Relaxed point defects in Hf4N5 (I4/m)

Each is one defect in a periodic cell, named by the atoms that it adds and removes. Nearby atoms may have rearranged, and its site needn't be the most stable one. Unless it was free, the lattice is the bulk crystal's, which may come from another functional.

Cu in place of one Hf atom (CuHf31N40), relaxed in r2SCAN:
72
Lattice="-7.1528 7.1528 0 7.1528 0 8.8281 14.3056 14.3056 17.6562" pbc="T T T"
Hf -2.847 5.618 2.19
N 0.802 2.324 2.331
N 2.795 1.303 4.426
N 1.304 4.403 4.423
Hf -0.735 5.087 4.41
Hf -2.093 7.902 4.4
N 0.802 9.477 6.497
N 4.904 0.788 6.624
N 3.585 3.589 6.626
Hf 1.484 4.323 6.626
Hf 4.305 5.618 6.638
N 2.26 6.381 6.638
Hf -1.39 9.962 6.669
N 5.883 2.819 8.828
Hf 6.449 5.027 8.828
N 4.406 5.827 8.828
Hf 1.951 6.463 8.828
Hf 5.096 7.854 8.828
N 2.868 8.402 8.828
Cu 0.599 8.859 8.828
N 1.329 11.705 8.828
Hf 2.764 8.656 10.94
Hf 8.672 4.303 10.988
N 6.361 4.881 11.036
N 4.842 7.949 11.034
N 7.971 9.443 11.019
Hf 5.584 9.999 11.039
N 3.563 10.734 10.999
Hf 4.319 12.838 11.031
N 2.284 13.539 11.041
Hf 9.239 6.419 13.221
N 7.145 7.154 13.223
N 9.948 8.455 13.23
Hf 7.886 9.199 13.211
N 5.857 9.935 13.216
N 8.457 11.556 13.233
Hf 6.418 12.24 13.246
N 4.351 13.007 13.25
N 7.145 14.306 13.261
Hf 5.06 15.054 13.257
N 6.361 12.033 15.448
N 9.437 13.539 15.444
Hf 5.584 17.152 15.446
N 11.995 7.949 15.451
Hf 9.916 8.656 15.544
N 10.715 10.734 15.485
Hf 8.672 11.456 15.496
Hf 11.472 12.838 15.454
N 7.971 16.596 15.465
N 14.306 7.199 17.656
N 12.998 9.929 17.656
Hf 13.527 12.17 17.656
N 11.492 13.021 17.656
Hf 9.272 13.617 17.656
N 14.24 14.121 17.656
Hf 12.354 15.038 17.656
N 9.946 15.665 17.656
Hf 7.881 16.362 17.656
N 8.447 18.664 17.656
Hf 12.916 17.115 19.815
N 9.413 20.687 19.846
Hf 15.79 11.476 19.859
N 13.505 12.015 19.874
N 12.057 15.094 19.86
Hf 10.039 15.873 19.852
N 10.737 17.894 19.859
Hf 16.392 13.572 22.091
Hf 15.039 16.352 22.101
N 13.009 17.088 22.096
N 11.504 20.16 22.063
Hf 17.192 15.873 24.288
N 13.505 19.168 24.266

Cu in place of one N atom (CuHf32N39), relaxed in r2SCAN:
72
Lattice="-7.1528 7.1528 0 7.1528 0 8.8281 14.3056 14.3056 17.6562" pbc="T T T"
N 0.762 2.282 2.188
Hf -2.827 5.654 2.205
N 2.783 1.337 4.398
N 1.296 4.371 4.424
Hf -0.765 5.099 4.422
N -0.029 7.169 4.42
Hf -2.102 7.902 4.414
N 4.857 0.779 6.621
N 3.562 3.586 6.624
Hf 1.506 4.322 6.616
Hf 4.326 5.654 6.623
N 2.255 6.393 6.621
N 0.762 9.435 6.64
Hf -1.541 10.003 6.621
N 5.847 2.801 8.828
Hf 6.405 5.095 8.828
N 4.341 5.831 8.828
Hf 2.147 6.376 8.828
N 7.131 7.167 8.828
Hf 5.113 7.876 8.828
N 2.782 8.465 8.828
Hf 0.65 9.069 8.828
Cu 2.855 10.968 8.828
N 3.535 10.741 10.936
N 6.384 4.882 11.048
N 4.868 7.938 11.029
Hf 2.815 8.657 11.033
N 7.892 9.428 11.043
Hf 5.668 9.994 11.023
Hf 4.275 12.823 11.043
N 2.239 13.55 11.036
Hf 8.58 4.339 11.133
Hf 7.85 9.212 13.231
N 5.811 9.963 13.242
N 8.449 11.524 13.232
Hf 6.387 12.251 13.234
N 4.317 13.005 13.224
N 7.124 14.321 13.236
Hf 5.051 15.055 13.242
Hf 9.212 6.441 13.266
N 9.936 8.49 13.258
Hf 8.58 11.492 15.352
N 6.384 12.035 15.436
Hf 11.428 12.823 15.441
N 9.392 13.55 15.448
N 7.892 16.581 15.442
N 12.021 7.938 15.455
Hf 9.968 8.657 15.451
N 10.688 10.741 15.548
Hf 5.668 17.147 15.461
N 12.968 9.976 17.656
Hf 13.577 12.254 17.656
N 11.502 12.998 17.656
Hf 9.159 13.626 17.656
N 14.28 14.29 17.656
Hf 12.129 15.046 17.656
N 9.945 15.624 17.656
Hf 7.87 16.394 17.656
N 8.457 18.669 17.656
Hf 15.812 11.475 19.868
N 13.501 12.046 19.851
N 12.01 15.084 19.863
Hf 9.958 15.817 19.872
Hf 12.764 17.155 19.863
N 10.715 17.892 19.861
N 9.408 20.698 19.864
Hf 16.364 13.594 22.046
Hf 15.003 16.365 22.081
N 12.964 17.115 22.071
N 11.47 20.158 22.088
Hf 17.111 15.817 24.269
N 13.501 19.199 24.289

P in place of one Hf atom (Hf31N40P), relaxed in r2SCAN:
72
Lattice="-7.1528 7.1528 0 7.1528 0 8.8281 14.3056 14.3056 17.6562" pbc="T T T"
Hf -2.822 5.631 2.208
N 0.767 2.308 2.328
N 2.791 1.305 4.41
N 1.314 4.391 4.421
Hf -0.728 5.099 4.428
Hf -2.097 7.892 4.378
N 0.767 9.461 6.5
N 4.883 0.781 6.622
N 3.604 3.576 6.624
Hf 1.476 4.335 6.615
Hf 4.33 5.631 6.62
N 2.261 6.385 6.634
Hf -1.45 9.974 6.575
N 7.12 0.092 8.828
N 6.038 2.633 8.828
Hf 6.475 5.154 8.828
N 4.364 5.799 8.828
Hf 2.214 6.38 8.828
Hf 5.101 7.906 8.828
N 2.995 8.33 8.828
P 0.386 8.844 8.828
N 1.325 11.679 8.828
Hf 2.784 8.667 10.938
Hf 8.634 4.302 10.992
N 6.379 4.87 11.018
N 4.86 7.936 11.046
N 7.947 9.447 11.019
Hf 5.607 10.001 11.027
N 3.561 10.725 10.999
Hf 4.302 12.801 11.047
N 2.271 13.536 11.041
Hf 9.244 6.413 13.232
N 7.141 7.154 13.216
N 9.944 8.458 13.246
Hf 7.875 9.189 13.211
N 5.84 9.953 13.23
N 8.467 11.544 13.235
Hf 6.425 12.252 13.228
N 4.342 12.996 13.237
N 7.141 14.307 13.268
Hf 5.055 15.045 13.279
N 12.013 7.936 15.438
Hf 11.454 12.801 15.437
N 9.424 13.536 15.444
Hf 9.937 8.667 15.547
N 10.713 10.725 15.485
Hf 8.634 11.455 15.492
N 6.379 12.023 15.466
N 7.947 16.6 15.465
Hf 5.607 17.154 15.458
N 13.009 9.993 17.656
Hf 13.534 12.163 17.656
N 11.502 13.002 17.656
Hf 9.261 13.596 17.656
N 7.172 14.333 17.656
Hf 12.128 15.038 17.656
N 9.973 15.651 17.656
Hf 7.903 16.378 17.656
N 8.454 18.692 17.656
N 9.414 20.69 19.85
Hf 15.782 11.488 19.87
N 13.538 12.06 19.866
N 12.036 15.087 19.862
Hf 10.018 15.86 19.885
Hf 12.856 17.127 19.91
N 10.757 17.881 19.861
Hf 16.397 13.565 22.081
Hf 15.028 16.341 22.101
N 12.993 17.105 22.082
N 11.495 20.149 22.076
Hf 17.171 15.86 24.255
N 13.538 19.213 24.274

P in place of one N atom (Hf32N39P), relaxed in r2SCAN:
72
Lattice="-7.1528 7.1528 0 7.1528 0 8.8281 14.3056 14.3056 17.6562" pbc="T T T"
P 0 0 0
N 0.798 2.299 2.221
Hf -2.822 5.63 2.238
N 2.791 1.31 4.408
N 1.31 4.362 4.42
Hf -0.73 5.083 4.43
N 0 7.153 4.436
Hf -2.069 7.883 4.43
N 4.854 0.798 6.607
N 3.576 3.576 6.609
Hf 1.491 4.31 6.631
Hf 4.33 5.63 6.59
N 2.299 6.355 6.607
N 0.798 9.452 6.607
Hf -1.491 9.996 6.631
N 5.838 2.855 8.828
Hf 6.425 5.094 8.828
N 4.393 5.822 8.828
Hf 2.265 6.325 8.828
N 7.153 7.153 8.828
Hf 5.094 7.881 8.828
N 2.855 8.467 8.828
Hf 0.828 9.417 8.828
N 1.331 11.546 8.828
N 6.385 4.886 11.047
N 4.886 7.921 11.047
Hf 2.843 8.644 11.026
N 7.921 9.42 11.047
N 3.576 10.729 11.048
Hf 4.31 12.814 11.026
N 2.267 13.538 11.047
Hf 8.676 4.33 11.066
Hf 5.63 9.975 11.066
N 9.944 8.463 13.248
N 5.842 9.944 13.248
N 8.463 11.514 13.237
Hf 6.422 12.236 13.227
N 4.362 12.995 13.237
Hf 5.083 15.036 13.227
Hf 9.222 6.422 13.258
Hf 7.883 9.222 13.258
N 12.038 7.921 15.438
N 10.729 10.729 15.437
Hf 8.676 11.483 15.418
N 6.385 12.038 15.438
N 9.42 13.538 15.438
N 7.921 16.573 15.438
Hf 5.63 17.128 15.418
Hf 9.996 8.644 15.459
Hf 11.463 12.814 15.459
N 12.975 9.913 17.656
Hf 13.477 12.041 17.656
N 11.45 12.991 17.656
Hf 9.212 13.578 17.656
Hf 12.041 15.134 17.656
N 9.913 15.637 17.656
Hf 7.881 16.365 17.656
N 8.467 18.603 17.656
Hf 15.797 11.463 19.854
N 13.508 12.007 19.877
N 12.007 15.104 19.877
Hf 9.975 15.829 19.895
Hf 12.814 17.148 19.854
N 10.729 17.882 19.876
N 9.452 20.661 19.877
N 14.306 14.306 22.048
Hf 16.375 13.575 22.055
Hf 15.036 16.375 22.055
N 12.995 17.097 22.065
N 11.514 20.148 22.076
Hf 17.128 15.829 24.246
N 13.508 19.16 24.263

Au in place of one Hf atom (AuHf31N40), relaxed in r2SCAN:
72
Lattice="-7.1528 7.1528 0 7.1528 0 8.8281 14.3056 14.3056 17.6562" pbc="T T T"
Hf -2.846 5.629 2.198
N 0.813 2.362 2.409
N 2.8 1.303 4.428
N 1.306 4.418 4.433
Hf -0.732 5.096 4.42
Hf -2.093 7.9 4.404
N 0.813 9.515 6.419
N 4.909 0.788 6.629
N 3.59 3.588 6.609
Hf 1.49 4.318 6.622
Hf 4.307 5.629 6.63
N 2.259 6.388 6.642
Hf -1.424 9.982 6.662
N 5.751 2.886 8.828
Hf 6.441 5.049 8.828
N 4.392 5.825 8.828
Hf 1.974 6.432 8.828
Hf 5.101 7.851 8.828
N 2.974 8.387 8.828
Au 0.657 8.883 8.828
N 1.321 11.731 8.828
Hf 8.664 4.314 10.999
N 6.362 4.886 11.041
N 4.845 7.942 11.044
Hf 2.769 8.658 10.951
N 7.978 9.442 11.011
Hf 5.579 9.994 11.045
N 3.562 10.734 10.998
Hf 4.319 12.83 11.031
N 2.286 13.55 11.043
Hf 9.248 6.418 13.225
N 7.143 7.152 13.225
N 9.953 8.456 13.228
Hf 7.879 9.19 13.193
N 5.85 9.932 13.21
N 8.458 11.571 13.223
Hf 6.421 12.249 13.237
N 4.346 13.006 13.246
N 7.143 14.305 13.259
Hf 5.06 15.053 13.252
N 11.998 7.942 15.44
N 6.362 12.039 15.444
N 9.439 13.55 15.441
Hf 5.579 17.147 15.44
Hf 9.922 8.658 15.534
N 10.715 10.734 15.486
Hf 8.664 11.467 15.486
Hf 11.471 12.83 15.453
N 7.978 16.595 15.473
N 13.005 9.914 17.656
Hf 13.514 12.123 17.656
N 11.481 13.016 17.656
Hf 9.285 13.617 17.656
N 14.207 14.017 17.656
N 7.159 14.349 17.656
Hf 12.346 15.023 17.656
N 9.954 15.664 17.656
Hf 7.887 16.354 17.656
N 8.459 18.652 17.656
Hf 12.882 17.135 19.822
N 9.412 20.694 19.842
Hf 15.796 11.471 19.862
N 13.501 12.001 19.878
N 12.062 15.094 19.855
Hf 10.038 15.861 19.854
N 10.743 17.894 19.875
Hf 16.4 13.571 22.088
Hf 15.032 16.343 22.12
N 13.003 17.085 22.103
N 11.499 20.159 22.066
Hf 17.191 15.861 24.287
N 13.501 19.154 24.262

Au in place of one N atom (AuHf32N39), relaxed in r2SCAN:
72
Lattice="-7.1528 7.1528 0 7.1528 0 8.8281 14.3056 14.3056 17.6562" pbc="T T T"
N 0.759 2.281 2.201
Hf -2.819 5.657 2.21
N 2.785 1.331 4.403
Hf -0.767 5.103 4.438
N -0.028 7.167 4.425
Hf -2.097 7.899 4.415
N 1.298 4.371 4.451
N 4.86 0.785 6.623
N 3.569 3.584 6.621
Hf 1.508 4.32 6.62
Hf 4.334 5.657 6.618
N 2.259 6.389 6.621
N 0.759 9.433 6.627
Hf -1.532 10.001 6.613
N 5.867 2.802 8.828
Hf 6.398 5.099 8.828
N 4.35 5.821 8.828
Hf 2.166 6.361 8.828
N 7.126 7.175 8.828
Hf 5.107 7.881 8.828
N 2.802 8.425 8.828
Hf 0.639 9.034 8.828
Au 2.597 11.024 8.828
N 4.873 7.93 11.033
Hf 2.824 8.67 11.046
N 7.902 9.426 11.041
Hf 5.666 9.992 11.036
N 2.236 13.552 11.039
N 6.392 4.886 11.052
N 3.583 10.726 11.069
Hf 4.27 12.806 11.054
Hf 8.542 4.356 11.184
Hf 7.849 9.202 13.225
N 5.82 9.959 13.246
N 8.451 11.524 13.205
Hf 6.386 12.256 13.218
N 4.318 13.009 13.223
Hf 5.056 15.052 13.241
Hf 9.218 6.444 13.28
N 9.938 8.484 13.253
Hf 8.542 11.509 15.3
Hf 9.977 8.67 15.439
N 10.736 10.726 15.415
N 6.392 12.039 15.433
Hf 11.423 12.806 15.431
N 9.389 13.552 15.445
N 7.902 16.579 15.443
Hf 5.666 17.145 15.449
N 12.026 7.93 15.451
N 12.963 9.977 17.656
Hf 13.576 12.242 17.656
N 11.539 13.021 17.656
Hf 9.139 13.669 17.656
N 14.283 14.27 17.656
Hf 12.127 15.044 17.656
N 9.949 15.635 17.656
Hf 7.867 16.412 17.656
N 8.462 18.661 17.656
Hf 15.813 11.473 19.864
N 13.509 12.045 19.85
N 12.012 15.091 19.861
Hf 9.968 15.826 19.877
Hf 12.774 17.153 19.872
N 10.722 17.889 19.863
N 9.411 20.695 19.863
Hf 16.371 13.597 22.032
N 14.278 14.32 22.059
Hf 15.002 16.355 22.087
N 12.972 17.112 22.067
N 11.471 20.162 22.089
Hf 17.121 15.826 24.263
N 13.509 19.198 24.29

Y in place of one Hf atom (Hf31N40Y), relaxed in r2SCAN:
72
Lattice="-7.1528 7.1528 0 7.1528 0 8.8281 14.3056 14.3056 17.6562" pbc="T T T"
Hf -2.843 5.651 2.21
N 0.816 2.303 2.301
N 2.803 1.306 4.42
N 1.309 4.377 4.427
Hf -0.734 5.087 4.419
N -0.001 7.152 4.413
Hf -2.07 7.886 4.42
N 0.816 9.456 6.527
N 4.887 0.783 6.622
N 3.572 3.579 6.611
Hf 1.51 4.306 6.621
Hf 4.31 5.651 6.619
N 2.267 6.375 6.619
Hf -1.528 10.008 6.626
N 5.758 2.818 8.828
Hf 6.415 5.088 8.828
N 4.362 5.831 8.828
Hf 2.059 6.406 8.828
Hf 5.065 7.881 8.828
N 2.892 8.397 8.828
Y 0.755 9.242 8.828
N 1.309 11.59 8.828
Hf 8.653 4.319 11.049
N 6.369 4.89 11.043
N 4.888 7.926 11.045
Hf 2.852 8.659 11.048
N 7.939 9.426 11.026
Hf 5.64 9.992 11.035
N 3.577 10.73 11.034
Hf 4.308 12.795 11.034
N 2.273 13.536 11.04
Hf 9.227 6.422 13.243
N 9.956 8.459 13.236
Hf 7.879 9.21 13.229
N 5.844 9.946 13.236
N 8.462 11.53 13.229
Hf 6.418 12.24 13.237
N 4.354 12.998 13.238
N 7.152 14.305 13.243
Hf 5.083 15.038 13.236
N 12.041 7.926 15.439
Hf 10.005 8.659 15.436
Hf 8.653 11.471 15.435
N 6.369 12.042 15.441
Hf 11.461 12.795 15.45
N 9.426 13.536 15.444
Hf 5.64 17.145 15.449
N 10.73 10.73 15.45
N 7.939 16.578 15.458
N 12.997 9.927 17.656
Hf 13.563 12.217 17.656
N 11.5 12.993 17.656
Hf 9.229 13.58 17.656
N 14.272 14.198 17.656
N 7.16 14.31 17.656
Hf 12.25 15.028 17.656
N 9.946 15.623 17.656
Hf 7.88 16.36 17.656
N 8.461 18.652 17.656
Hf 15.815 11.459 19.864
N 13.516 12.025 19.867
N 12.04 15.089 19.862
Hf 9.999 15.813 19.859
Hf 12.778 17.161 19.859
N 10.725 17.884 19.874
N 9.42 20.68 19.865
Hf 16.38 13.575 22.07
Hf 15.031 16.363 22.083
N 12.997 17.099 22.077
N 11.507 20.151 22.074
Hf 17.152 15.813 24.282
N 13.516 19.177 24.273

Y in place of one N atom (Hf32N39Y), relaxed in r2SCAN:
72
Lattice="-7.1528 7.1528 0 7.1528 0 8.8281 14.3056 14.3056 17.6562" pbc="T T T"
N 0.755 2.279 2.184
Hf -2.833 5.642 2.206
N 2.777 1.34 4.418
N 1.277 4.368 4.429
Hf -0.771 5.106 4.404
N -0.036 7.17 4.419
Hf -2.106 7.904 4.43
N 4.842 0.771 6.613
N 3.55 3.592 6.632
Hf 1.499 4.345 6.623
Hf 4.319 5.642 6.622
N 2.247 6.41 6.617
N 0.755 9.431 6.644
Hf -1.56 9.994 6.636
N 5.834 2.805 8.828
Hf 6.397 5.078 8.828
N 4.335 5.834 8.828
Hf 2.151 6.399 8.828
N 7.123 7.164 8.828
Hf 5.115 7.852 8.828
N 2.79 8.525 8.828
Hf 0.622 9.066 8.828
Y 3.569 10.726 8.828
N 4.865 7.937 11.034
N 2.232 13.562 11.037
N 6.377 4.882 11.051
Hf 2.79 8.586 11.092
N 7.872 9.435 11.051
Hf 5.706 9.983 11.094
N 3.525 10.747 11.092
Hf 4.289 12.884 11.096
Hf 8.578 4.337 11.168
N 9.929 8.492 13.238
Hf 7.845 9.22 13.227
N 8.43 11.521 13.228
N 7.116 14.323 13.237
Hf 5.047 15.056 13.226
Hf 9.194 6.442 13.261
N 5.806 9.968 13.263
Hf 6.382 12.259 13.252
N 4.311 13.01 13.251
Hf 8.578 11.489 15.316
N 12.018 7.937 15.45
Hf 9.943 8.586 15.392
N 10.677 10.747 15.393
N 6.377 12.035 15.434
Hf 11.441 12.884 15.388
N 9.385 13.562 15.447
N 7.872 16.588 15.433
Hf 5.706 17.136 15.391
N 12.884 10.013 17.656
Hf 13.595 12.291 17.656
N 11.447 12.948 17.656
Hf 9.125 13.655 17.656
N 14.267 14.294 17.656
Hf 12.105 15.033 17.656
N 9.926 15.636 17.656
Hf 7.833 16.424 17.656
N 8.447 18.667 17.656
Hf 12.746 17.147 19.848
Hf 15.804 11.497 19.862
N 13.504 12.055 19.857
N 11.995 15.076 19.871
Hf 9.927 15.821 19.861
N 10.702 17.897 19.852
N 9.399 20.715 19.867
N 12.959 17.12 22.049
Hf 16.346 13.595 22.051
Hf 14.998 16.373 22.085
N 11.464 20.163 22.062
Hf 17.08 15.821 24.279
N 13.504 19.207 24.284

Ag in place of one Hf atom (AgHf31N40), relaxed in r2SCAN:
72
Lattice="-7.1528 7.1528 0 7.1528 0 8.8281 14.3056 14.3056 17.6562" pbc="T T T"
Hf -2.848 5.632 2.193
N 0.813 2.34 2.387
N 2.799 1.299 4.427
N 1.304 4.41 4.43
Hf -0.733 5.092 4.418
Hf -2.091 7.896 4.405
N 0.813 9.493 6.441
N 4.906 0.787 6.629
N 3.584 3.586 6.611
Hf 1.494 4.316 6.627
Hf 4.305 5.632 6.635
N 2.258 6.386 6.64
Hf -1.442 9.983 6.661
N 5.743 2.857 8.828
Hf 6.439 5.044 8.828
N 4.407 5.818 8.828
Hf 1.938 6.459 8.828
Hf 5.092 7.85 8.828
N 2.957 8.36 8.828
Ag 0.739 9.101 8.828
N 1.325 11.71 8.828
Hf 8.664 4.304 11.004
N 6.364 4.881 11.039
N 4.85 7.937 11.045
Hf 2.78 8.652 10.959
N 7.972 9.44 11.014
Hf 5.586 9.992 11.042
N 3.564 10.73 10.999
Hf 4.318 12.827 11.03
N 2.284 13.543 11.043
Hf 9.244 6.416 13.225
N 7.143 7.15 13.225
N 9.952 8.452 13.229
Hf 7.879 9.19 13.202
N 5.85 9.932 13.213
N 8.457 11.563 13.226
Hf 6.419 12.244 13.238
N 4.347 13.004 13.246
N 7.143 14.302 13.259
Hf 5.061 15.049 13.251
N 12.003 7.937 15.44
N 6.364 12.034 15.445
N 9.437 13.543 15.441
Hf 5.586 17.145 15.442
Hf 9.932 8.652 15.525
N 10.716 10.73 15.485
Hf 8.664 11.457 15.481
Hf 11.471 12.827 15.454
N 7.972 16.593 15.47
N 13.001 9.913 17.656
Hf 13.517 12.139 17.656
N 11.489 13.02 17.656
Hf 9.28 13.61 17.656
N 14.222 14.066 17.656
N 7.16 14.34 17.656
Hf 12.376 15.027 17.656
N 9.937 15.657 17.656
Hf 7.88 16.346 17.656
N 8.453 18.665 17.656
Hf 12.864 17.136 19.823
N 9.411 20.692 19.845
Hf 15.799 11.469 19.857
N 13.501 12.004 19.876
N 12.059 15.093 19.855
Hf 10.032 15.854 19.851
N 10.737 17.891 19.873
Hf 16.396 13.568 22.087
Hf 15.031 16.343 22.11
N 13.003 17.084 22.099
N 11.5 20.156 22.067
Hf 17.185 15.854 24.29
N 13.501 19.157 24.264

Ag in place of one N atom (AgHf32N39), relaxed in r2SCAN:
72
Lattice="-7.1528 7.1528 0 7.1528 0 8.8281 14.3056 14.3056 17.6562" pbc="T T T"
N 0.767 2.285 2.189
Hf -2.823 5.654 2.206
N 2.783 1.333 4.405
N 1.293 4.373 4.441
Hf -0.767 5.103 4.427
N -0.028 7.169 4.423
Hf -2.099 7.901 4.417
N 4.858 0.781 6.621
N 3.565 3.586 6.623
Hf 1.505 4.322 6.619
Hf 4.33 5.654 6.622
N 2.256 6.393 6.62
N 0.767 9.437 6.639
Hf -1.539 10.002 6.619
N 5.855 2.802 8.828
Hf 6.407 5.093 8.828
N 4.346 5.828 8.828
Hf 2.159 6.366 8.828
N 7.127 7.173 8.828
Hf 5.11 7.879 8.828
N 2.787 8.441 8.828
Hf 0.641 9.045 8.828
Ag 2.799 10.97 8.828
N 4.87 7.935 11.031
N 7.894 9.427 11.043
Hf 5.66 9.996 11.039
N 2.237 13.547 11.034
N 6.388 4.884 11.052
Hf 2.819 8.657 11.051
N 3.564 10.731 11.068
Hf 4.274 12.819 11.059
Hf 8.563 4.345 11.173
Hf 7.848 9.206 13.223
N 5.817 9.96 13.248
N 8.445 11.525 13.216
Hf 6.386 12.256 13.23
N 4.317 13.01 13.228
Hf 5.053 15.054 13.239
Hf 9.213 6.443 13.275
N 9.936 8.486 13.251
Hf 8.563 11.498 15.312
Hf 9.972 8.657 15.433
N 10.717 10.731 15.417
N 6.388 12.037 15.432
Hf 11.426 12.819 15.426
N 7.894 16.58 15.442
Hf 5.66 17.149 15.446
N 12.023 7.935 15.453
N 9.39 13.547 15.45
N 12.958 9.978 17.656
Hf 13.573 12.251 17.656
N 11.52 13.011 17.656
Hf 9.141 13.657 17.656
N 14.278 14.28 17.656
Hf 12.123 15.046 17.656
N 9.943 15.635 17.656
Hf 7.865 16.412 17.656
N 8.456 18.664 17.656
Hf 15.81 11.475 19.865
N 13.504 12.047 19.851
N 12.011 15.087 19.863
Hf 9.961 15.822 19.873
Hf 12.767 17.155 19.865
N 10.718 17.891 19.861
N 9.409 20.698 19.864
Hf 16.366 13.596 22.037
N 14.277 14.321 22.061
Hf 15.001 16.358 22.089
N 12.97 17.113 22.065
N 11.47 20.163 22.085
Hf 17.114 15.822 24.267
N 13.504 19.2 24.29

Os in place of one Hf atom (Hf31N40Os), relaxed in r2SCAN:
72
Lattice="-7.1528 7.1528 0 7.1528 0 8.8281 14.3056 14.3056 17.6562" pbc="T T T"
N 0.74 2.242 2.248
Hf -2.844 5.654 2.202
N 2.786 1.296 4.425
N 1.31 4.363 4.405
Hf -0.734 5.085 4.424
Hf -2.082 7.884 4.394
N 4.89 0.787 6.635
N 3.586 3.574 6.628
Hf 1.485 4.324 6.636
Hf 4.308 5.654 6.626
N 2.261 6.382 6.642
N 0.74 9.395 6.58
Hf -1.478 9.991 6.622
N 5.875 2.846 8.828
Hf 6.418 5.046 8.828
N 4.41 5.834 8.828
Hf 1.957 6.506 8.828
Hf 5.098 7.874 8.828
N 2.891 8.462 8.828
Os 0.795 9.295 8.828
N 1.349 11.531 8.828
Hf 8.656 4.274 10.998
N 6.38 4.874 11.023
N 4.852 7.929 11.043
Hf 2.782 8.656 10.953
N 7.948 9.429 11.037
Hf 5.606 9.993 11.039
N 3.566 10.724 11.01
Hf 4.315 12.811 11.027
N 2.26 13.511 11.04
Hf 9.237 6.406 13.218
N 7.142 7.148 13.227
N 9.939 8.449 13.232
Hf 7.882 9.199 13.241
N 5.846 9.944 13.232
Hf 6.418 12.237 13.232
N 4.345 12.994 13.242
N 8.463 11.516 13.251
N 7.142 14.3 13.257
Hf 5.07 15.037 13.262
N 12.005 7.929 15.441
N 9.412 13.511 15.445
N 7.948 16.581 15.448
Hf 5.606 17.146 15.445
Hf 9.934 8.656 15.532
N 10.719 10.724 15.475
Hf 8.656 11.427 15.487
N 6.38 12.027 15.461
Hf 11.468 12.811 15.457
N 14.303 7.17 17.656
N 13.012 9.967 17.656
Hf 13.542 12.18 17.656
N 11.509 13.033 17.656
Hf 9.267 13.568 17.656
N 14.299 14.279 17.656
Hf 12.389 15.058 17.656
N 9.917 15.604 17.656
Hf 7.882 16.355 17.656
N 8.463 18.681 17.656
Hf 15.791 11.477 19.848
N 12.042 15.093 19.85
N 9.414 20.688 19.842
N 13.53 12.029 19.871
Hf 10.02 15.846 19.86
Hf 12.828 17.144 19.863
N 10.739 17.88 19.856
Hf 16.389 13.559 22.094
Hf 15.034 16.352 22.071
N 12.999 17.097 22.08
N 11.498 20.147 22.07
Hf 17.172 15.846 24.28
N 13.53 19.182 24.269

Os in place of one N atom (Hf32N39Os), relaxed in r2SCAN:
72
Lattice="-7.1528 7.1528 0 7.1528 0 8.8281 14.3056 14.3056 17.6562" pbc="T T T"
Hf -2.829 5.648 2.188
N 0.715 2.255 2.27
N 2.781 1.322 4.384
N -0.033 7.156 4.419
Hf -2.105 7.889 4.395
N 1.293 4.392 4.481
Hf -0.76 5.103 4.456
N 4.867 0.799 6.622
N 3.571 3.587 6.615
Hf 1.535 4.306 6.626
Hf 4.324 5.648 6.64
N 2.268 6.364 6.636
N 0.715 9.408 6.558
Hf -1.513 9.988 6.598
N 5.844 2.802 8.828
Hf 6.441 5.069 8.828
N 4.39 5.812 8.828
Hf 2.057 6.43 8.828
N 7.131 7.148 8.828
Hf 5.083 7.865 8.828
N 2.839 8.408 8.828
Hf 0.679 9.19 8.828
Os 2.451 11.167 8.828
N 4.869 7.927 11.036
Hf 2.824 8.716 11.015
N 7.924 9.433 11.028
Hf 5.672 9.983 11.02
N 3.603 10.711 11.012
Hf 4.239 12.77 11.024
Hf 8.518 4.345 11.111
N 6.377 4.88 11.054
N 2.241 13.615 11.104
Hf 7.851 9.199 13.237
N 5.819 9.945 13.227
N 8.446 11.545 13.176
Hf 6.393 12.256 13.2
N 4.333 13.007 13.221
N 7.12 14.309 13.237
Hf 9.214 6.435 13.265
N 9.934 8.475 13.273
Hf 5.047 15.042 13.261
N 12.022 7.927 15.449
Hf 8.518 11.498 15.373
N 6.377 12.033 15.43
N 9.394 13.615 15.38
Hf 9.977 8.716 15.47
N 10.756 10.711 15.473
Hf 11.392 12.77 15.46
N 7.924 16.586 15.456
Hf 5.672 17.136 15.464
N 13.003 9.932 17.656
Hf 13.583 12.261 17.656
N 11.529 13.007 17.656
Hf 9.162 13.642 17.656
Hf 12.177 15.043 17.656
N 9.978 15.655 17.656
Hf 7.885 16.398 17.656
N 8.455 18.659 17.656
N 7.154 21.42 17.656
N 13.489 12.038 19.849
N 9.421 20.67 19.848
Hf 15.841 11.459 19.858
N 12.02 15.104 19.862
Hf 9.982 15.804 19.876
Hf 12.792 17.141 19.887
N 10.723 17.893 19.869
Hf 16.367 13.588 22.048
Hf 15.004 16.351 22.075
N 12.972 17.098 22.086
N 11.486 20.16 22.092
Hf 17.135 15.804 24.264
N 13.489 19.19 24.292
